Relaxed point defects in TaNi6Al (P63/mmc)

Each is one defect in a periodic cell, named by the atoms that it adds and removes. Nearby atoms may have rearranged, and its site needn't be the most stable one. Unless it was free, the lattice is the bulk crystal's, which may come from another functional.

One interstitial H atom (Al6HNi36Ta6), relaxed in r2SCAN with the lattice free:
49
Lattice="0 0 8.2346 7.6167 4.3975 0 -7.6167 4.3975 0" pbc="T T T"
Ni -3.803 2.204 0.005
Ni -1.263 2.192 0.005
Ni 0.01 4.396 0.005
Ni 5.073 4.396 0.005
Ni -1.271 6.589 0.005
Ni 1.269 6.602 0.005
H -5.076 5.862 0.941
Ni -1.318 0.764 2.06
Ni -2.539 2.871 2.06
Al -0.011 2.939 2.069
Ni 2.541 2.9 2.071
Ni -6.318 5.145 2.071
Ni -3.833 5.145 2.071
Ni -1.216 5.162 2.06
Ni 1.218 5.158 2.06
Ni 3.864 5.158 2.06
Al -2.523 7.336 2.069
Ni 0.005 7.268 2.06
Al 2.541 7.313 2.069
Ni -3.804 2.198 4.121
Ni -1.268 2.196 4.121
Ni 1.27 2.199 4.114
Ni -5.076 4.394 4.114
Ta -2.531 4.394 4.126
Ni 0.003 4.398 4.121
Ta 2.541 4.403 4.126
Ni 5.079 4.398 4.121
Ni -3.804 6.597 4.114
Ni -1.267 6.594 4.121
Ni 1.27 6.596 4.121
Ta -0.003 8.791 4.126
Al -2.537 1.465 6.18
Ni 0.004 1.522 6.176
Ni -6.295 3.637 6.176
Ni -3.856 3.637 6.176
Ni -1.208 3.629 6.178
Ni 1.223 3.634 6.176
Ni 3.859 3.634 6.176
Al -5.076 5.862 6.152
Ni -2.538 5.919 6.176
Al 0.002 5.862 6.18
Ni 2.541 5.931 6.178
Ni -1.326 8.027 6.178
Ni 1.255 2.207 8.222
Ni -5.076 4.378 8.222
Ta -2.511 4.382 8.223
Ta 2.541 4.427 8.223
Ni -3.79 6.605 8.222
Ta -0.024 8.779 8.223

One interstitial N atom (Al8NNi48Ta8), relaxed in r2SCAN with the lattice free:
65
Lattice="5.0797 0.0061 8.2608 5.0797 -0.0062 -8.2608 -5.0797 8.8272 0.0066" pbc="T T T"
Ni 3.862 2.153 -8.18
Ni 3.763 0.758 -6.168
Ni 1.203 5.179 -6.165
Ni 0.002 7.293 -6.182
Ni 2.542 2.898 -6.144
Ni 2.542 -0.002 -4.124
Ni 1.272 2.2 -4.115
Ni 3.811 2.2 -4.115
Ni 0.004 4.405 -4.114
Ta 2.542 4.411 -4.108
Ni 5.079 4.405 -4.114
Ni -1.264 6.619 -4.123
Ni 1.272 6.609 -4.118
Ni 3.812 6.609 -4.118
Ta 0.007 8.821 -4.114
Al 7.621 1.312 -2.192
Al 2.542 1.461 -2.055
Ni 5.061 1.508 -2.071
Ni 1.228 3.639 -2.058
Ni 3.856 3.639 -2.058
Ni 6.272 3.671 -2.114
Al 0.005 5.882 -2.056
Al 5.078 5.882 -2.056
Ni -1.32 8.055 -2.058
Ni 2.542 5.936 -2.05
Ni 1.317 8.037 -2.05
Ni 3.766 8.037 -2.05
N 7.621 2.851 -1.074
Ni 1.276 2.198 0.009
Ni 3.807 2.198 0.009
Ni 0.016 4.424 0.02
Ta 2.542 4.405 0.006
Ni 5.068 4.424 0.02
Ni -1.251 6.631 0.002
Ni 1.275 6.611 0.016
Ni 3.808 6.611 0.016
Ni 6.334 6.631 0.002
Ni -2.538 8.823 0.002
Ta -0.002 8.81 0.01
Ni 2.542 8.782 0.035
Ta 5.085 8.81 0.01
Ni 6.3 2.159 0.08
Ta -2.538 4.508 0.086
Ni 1.325 0.755 2.055
Ni 3.758 0.755 2.055
Ni 6.4 0.764 2.092
Ni 2.542 2.877 2.059
Al 0.01 2.951 2.084
Al 5.073 2.951 2.084
Ni -1.2 5.186 2.096
Ni 1.221 5.184 2.074
Ni 3.862 5.184 2.074
Al -2.538 7.337 2.052
Ni 0.001 7.299 2.079
Al 2.542 7.355 2.087
Ni 1.269 2.204 4.103
Ni 3.814 2.204 4.103
Ta 2.542 4.429 4.082
Ni 1.268 6.625 4.138
Ni -2.538 8.787 4.091
Ta -0.004 8.827 4.147
Ni 3.891 3.677 6.147
Ni 5.102 1.514 6.19
Ni 2.542 5.954 6.199
Ni 1.323 8.061 6.203

One interstitial P atom (Al8Ni48PTa8), relaxed in r2SCAN with the lattice free:
65
Lattice="5.1262 0.0014 8.2497 5.1262 -0.0014 -8.2497 -5.1262 8.8755 0.0015" pbc="T T T"
Ni 3.793 0.746 -6.201
Ni 2.565 2.875 -6.225
Ni 1.224 5.193 -6.22
Ni -0.005 7.318 -6.196
Ta 2.565 4.421 -4.163
Ni 1.378 2.183 -4.144
Ni 3.752 2.183 -4.144
Ni 6.035 2.415 -4.073
Ni 0.033 4.514 -4.14
Ni 1.226 6.574 -4.144
Ni 2.565 8.455 -4.092
Ta -0.028 8.843 -4.107
Al 2.565 1.454 -2.065
Ni 5.103 1.51 -2.054
Al 7.691 1.462 -2.06
Ni 1.223 3.644 -2.099
Ni 3.907 3.644 -2.099
Ni 6.359 3.679 -2.052
Al -0.001 5.906 -2.059
Al 5.131 5.906 -2.059
Ni 2.565 5.974 -2.103
Ni -1.339 8.086 -2.073
Ni 1.319 8.076 -2.062
Ni 3.811 8.076 -2.062
Ta 2.565 4.447 -0.083
Ni 1.29 2.204 -0.017
Ni 3.84 2.204 -0.017
Ni 6.409 2.196 -0.027
Ni 0.012 4.425 -0.02
Ni 5.117 4.425 -0.02
Ta 7.691 4.427 -0.004
Ni -1.273 6.642 -0.019
Ni 1.29 6.639 -0.009
Ni 3.84 6.639 -0.009
Ni 6.403 6.642 -0.019
Ta 0.017 8.842 -0.036
Ta 5.112 8.842 -0.036
Ni -2.561 8.866 -0.012
Ni 2.565 8.856 -0.016
Ni 1.263 0.712 2.013
Ni 3.866 0.712 2.013
Ni 6.463 0.748 2.049
Al -0.06 2.978 1.995
Ni 2.565 2.978 1.993
Al 5.19 2.978 1.995
Ni -1.221 5.195 2.03
Ni 1.242 5.193 2.049
Ni 3.888 5.193 2.049
Al -2.561 7.31 1.996
Ni 0.009 7.319 2.054
Al 2.565 7.381 2.051
P 2.565 1.491 3.535
Ta 2.565 4.448 4.143
Ni -0.03 4.515 4.11
Ni -1.223 6.576 4.106
Ni 1.292 6.644 4.114
Ni 3.837 6.644 4.114
Ta 0.032 8.844 4.143
Ni 2.565 8.848 4.112
Ni 4.221 2.416 4.177
Ni 5.153 1.511 6.196
Ni 3.897 3.68 6.197
Ni 2.565 5.965 6.178
Ni 1.342 8.087 6.177
Ni 3.846 2.198 8.222

One interstitial Zn atom (Al8Ni48Ta8Zn), relaxed in r2SCAN with the lattice free:
65
Lattice="5.0677 -0.049 8.3739 5.0188 0.0147 -8.3439 5.0134 8.9047 -0.0192" pbc="T T T"
Ni 8.816 5.174 -6.299
Ni 10.049 7.298 -6.31
Ni 6.362 0.667 -6.23
Ni 7.482 2.88 -6.245
Al 5.061 2.626 -5.749
Ni 8.696 6.687 -4.352
Ta 7.535 4.412 -4.169
Ta 10.052 8.861 -4.172
Ni 5.012 4.43 -4.079
Ni 6.254 6.656 -4.149
Ni 3.676 2.147 -3.993
Ni 6.378 2.142 -3.99
Al 10.028 6.211 -2.568
Al 7.546 1.356 -2.089
Ni 8.814 3.551 -2.146
Al 5.005 5.879 -2.07
Ni 7.601 5.941 -2.097
Ni 6.325 8.06 -2.101
Ni 11.38 8.12 -2.095
Ni 8.724 8.16 -2.112
Al 2.459 1.419 -2.015
Ni 5.023 1.516 -2.019
Ni 3.79 3.644 -2.028
Ni 6.253 3.645 -2.024
Ni 10.123 4.982 -0.831
Ta 5.062 0.006 0.036
Zn 8.776 2.047 0.038
Ni 1.244 2.061 0.036
Ni 3.755 2.207 0.037
Ni 6.312 2.224 0.022
Ni 5.021 4.4 0.011
Ta 12.495 4.368 0.033
Ta 7.615 4.479 0.02
Ni 3.74 6.595 -0.028
Ni 6.301 6.595 -0.032
Ni 8.817 6.743 -0.017
Ni 11.34 6.742 0.027
Ta 5.068 8.733 -0.025
Ni 12.612 8.834 -0.009
Ni 7.552 8.86 -0.01
Ni 9.99 3.796 0.882
Al 7.591 7.387 2.019
Al 12.556 7.369 2.049
Ni 8.797 0.628 2.141
Ni 3.751 0.743 2.096
Ni 6.389 0.744 2.092
Al 5.053 2.923 2.081
Ni 7.659 2.883 2.121
Ni 6.254 5.159 2.054
Ni 10.076 7.339 2.121
Ni 11.295 5.204 2.201
Ni 8.828 5.252 2.223
Ni 6.384 6.654 4.009
Ni 5.039 4.372 4.109
Ni 3.804 2.148 4.151
Ni 6.299 2.135 4.152
Ta 7.56 4.38 4.21
Ni 8.828 6.622 4.238
Ni 7.58 8.825 4.157
Ta 10.074 8.83 4.172
Ni 12.564 8.828 4.183
Ni 6.269 3.497 6.188
Ni 5.031 1.4 6.27
Ni 7.473 5.89 6.282
Ni 8.769 8.019 6.278

One interstitial Cl atom (Al8ClNi48Ta8), relaxed in r2SCAN with the lattice free:
65
Lattice="5.1001 -0.0252 8.3183 5.1001 0.0252 -8.3183 -5.1001 8.8761 -0.027" pbc="T T T"
Ni 1.244 5.263 -6.275
Ni 0.003 7.379 -6.284
Ni 3.791 0.8 -6.207
Ni 2.561 2.936 -6.246
Ni 6.193 2.227 -4.406
Ni 1.327 2.239 -4.168
Ni 3.794 2.239 -4.168
Ni 0.032 4.487 -4.201
Ta 2.561 4.46 -4.189
Ni -1.235 6.683 -4.159
Ni 1.298 6.679 -4.213
Ta 0.003 8.88 -4.208
Ni 2.561 0.023 -4.144
Al 2.561 1.485 -2.098
Ni 5.105 1.537 -2.096
Ni 1.278 3.679 -2.102
Ni 3.843 3.679 -2.102
Al 0.033 5.947 -2.1
Al 5.088 5.947 -2.1
Ni 2.561 5.974 -2.119
Ni 1.307 8.048 -2.141
Ni 3.814 8.048 -2.141
Ni -1.315 8.115 -2.118
Ni 6.198 3.806 -2
Al 7.661 1.022 -1.581
Ni 2.561 0.011 -0.044
Ta 5.119 0.01 -0.035
Ni -1.246 2.247 0.039
Ni 1.285 2.228 -0.04
Ni 3.836 2.228 -0.04
Ni 6.367 2.247 0.039
Ta 2.561 4.444 -0.04
Ta -2.54 4.47 0.027
Ni 0.035 4.462 -0.007
Ni 5.086 4.462 -0.007
Ni 1.285 6.637 -0.02
Ni 3.836 6.637 -0.02
Ni -3.817 6.676 -0.037
Ni -1.262 6.676 -0.037
Ni 2.561 8.695 0.227
Ni 1.335 0.753 1.998
Ni 3.786 0.753 1.998
Ni 2.561 2.921 2.001
Al -0.029 3.006 2.008
Al 5.15 3.006 2.008
Ni -1.223 5.238 2.044
Ni 1.212 5.226 2.038
Ni 3.909 5.226 2.038
Al -2.54 7.424 2.029
Ni 0.018 7.354 2.034
Ni 6.43 0.775 2.111
Al 2.561 7.334 2.173
Ni 4.028 2.201 3.913
Ta 2.561 4.585 3.989
Ni -0.011 4.462 4.117
Ni -1.277 6.654 4.105
Ni -2.54 8.859 4.094
Ta 0.018 8.855 4.111
Ni 1.256 6.658 4.16
Cl 2.561 2.633 5.348
Ni 5.116 1.512 6.222
Ni 2.561 5.965 6.211
Ni 1.336 8.09 6.2
Ni 4.023 3.781 6.318
Ta 5.102 -0.015 8.283
